Relaxed surfaces of Ir2MgRhO8 (Immm)

Miller indices refer to the conventional cell with roughly a = 6.3 Å, b = 6.4 Å, c = 6.2 Å. A slab's termination, or an adsorbate's site, needn't be the most stable one. Unless it was free, the lattice is the bulk crystal's, which may come from another functional.

A (010) slab (6 Ir, 3 Mg, 24 O and 3 Rh atoms), relaxed in r2SCAN:
36
Lattice="6.2337 0 0 0 6.3137 0 0 0 23.2057" pbc="T T F"
O 0 0 7.18
O 3.117 0 7.153
Ir 1.582 0 8.34
Ir 4.652 0 8.34
O 1.58 1.909 8.327
O 4.654 1.909 8.327
O 1.58 4.405 8.327
O 4.654 4.405 8.327
Mg 0 3.157 8.422
Rh 3.117 3.157 8.488
O 0 0 9.585
O 3.117 0 9.551
O 0 3.157 10.393
O 3.117 3.157 10.406
Rh 0 0 11.603
Mg 3.117 0 11.603
O 1.524 1.265 11.603
O 4.709 1.265 11.603
Ir 1.508 3.157 11.603
Ir 4.726 3.157 11.603
O 1.524 5.049 11.603
O 4.709 5.049 11.603
O 0 3.157 12.813
O 3.117 3.157 12.8
O 0 0 13.621
O 3.117 0 13.654
Rh 3.117 3.157 14.718
Mg 0 3.157 14.784
Ir 1.582 0 14.866
Ir 4.652 0 14.866
O 1.58 1.909 14.879
O 4.654 1.909 14.879
O 1.58 4.405 14.879
O 4.654 4.405 14.879
O 0 0 16.025
O 3.117 0 16.053

A (010) slab with OH added as an adsorbate (1 H, 6 Ir, 3 Mg, 25 O and 3 Rh atoms), relaxed in r2SCAN with the first 22 atoms held:
38
Lattice="6.2337 0 0 0 6.3137 0 0 0 23.2057" pbc="T T F"
O 0 0 5.93
O 3.117 0 5.903
Ir 1.582 0 7.09
Ir 4.652 0 7.09
O 1.58 1.909 7.077
O 4.654 1.909 7.077
O 1.58 4.405 7.077
O 4.654 4.405 7.077
Mg 0 3.157 7.172
Rh 3.117 3.157 7.238
O 0 0 8.335
O 3.117 0 8.301
O 0 3.157 9.143
O 3.117 3.157 9.156
Rh 0 0 10.353
Mg 3.117 0 10.353
O 1.524 1.265 10.353
O 4.709 1.265 10.353
Ir 1.508 3.157 10.353
Ir 4.726 3.157 10.353
O 1.524 5.049 10.353
O 4.709 5.049 10.353
O 3.117 3.141 11.554
O 0 3.154 11.559
O 0 0.031 12.358
O 3.117 0.029 12.39
Mg 0 3.179 13.545
Ir 1.581 0.027 13.596
Ir 4.652 0.027 13.596
O 1.582 1.922 13.626
O 4.651 1.923 13.625
Rh 3.117 3.187 13.622
O 1.573 4.437 13.566
O 4.661 4.436 13.573
O 0 6.312 14.75
O 3.117 6.287 14.779
O 3.109 3.251 15.529
H 3.145 4.19 15.773

A (010) slab with O2H added as an adsorbate (1 H, 6 Ir, 3 Mg, 26 O and 3 Rh atoms), relaxed in r2SCAN with the first 22 atoms held:
39
Lattice="6.2337 0 0 0 6.3137 0 0 0 23.2057" pbc="T T F"
O 0 0 5.93
O 3.117 0 5.903
Ir 1.582 0 7.09
Ir 4.652 0 7.09
O 1.58 1.909 7.077
O 4.654 1.909 7.077
O 1.58 4.405 7.077
O 4.654 4.405 7.077
Mg 0 3.157 7.172
Rh 3.117 3.157 7.238
O 0 0 8.335
O 3.117 0 8.301
O 0 3.157 9.143
O 3.117 3.157 9.156
Rh 0 0 10.353
Mg 3.117 0 10.353
O 1.524 1.265 10.353
O 4.709 1.265 10.353
Ir 1.508 3.157 10.353
Ir 4.726 3.157 10.353
O 1.524 5.049 10.353
O 4.709 5.049 10.353
O 0 3.162 11.563
O 3.117 3.158 11.573
O 0 6.285 12.346
O 3.116 6.282 12.396
Mg 0 3.142 13.535
O 1.561 1.884 13.607
O 4.672 1.884 13.606
Ir 1.549 6.297 13.567
Ir 4.684 6.297 13.568
Rh 3.116 3.136 13.66
O 1.577 4.39 13.688
O 4.656 4.39 13.689
O 0 6.312 14.739
O 3.116 0.033 14.848
H 3.115 5.548 15.445
O 3.115 3.024 15.561
O 3.108 4.107 16.236

A (010) slab with O2H added as an adsorbate (1 H, 6 Ir, 3 Mg, 26 O and 3 Rh atoms), relaxed in r2SCAN with the first 22 atoms held:
39
Lattice="6.2337 0 0 0 6.3137 0 0 0 23.2057" pbc="T T F"
O 0 0 5.93
O 3.117 0 5.903
Ir 1.582 0 7.09
Ir 4.652 0 7.09
O 1.58 1.909 7.077
O 4.654 1.909 7.077
O 1.58 4.405 7.077
O 4.654 4.405 7.077
Mg 0 3.157 7.172
Rh 3.117 3.157 7.238
O 0 0 8.335
O 3.117 0 8.301
O 0 3.157 9.143
O 3.117 3.157 9.156
Rh 0 0 10.353
Mg 3.117 0 10.353
O 1.524 1.265 10.353
O 4.709 1.265 10.353
Ir 1.508 3.157 10.353
Ir 4.726 3.157 10.353
O 1.524 5.049 10.353
O 4.709 5.049 10.353
O 3.133 3.154 11.567
O 6.226 3.157 11.571
O 6.213 6.311 12.349
O 3.124 6.308 12.397
O 1.557 1.891 13.537
O 1.558 4.407 13.531
Rh 3.08 3.146 13.586
Mg 6.228 3.15 13.595
Ir 1.537 6.306 13.563
Ir 4.683 6.309 13.579
O 4.645 1.897 13.669
O 4.643 4.406 13.691
O 0.011 6.308 14.747
O 3.1 0.047 14.871
O 2.814 3.184 15.487
H 3.097 5.664 15.54
O 1.584 3.18 15.827
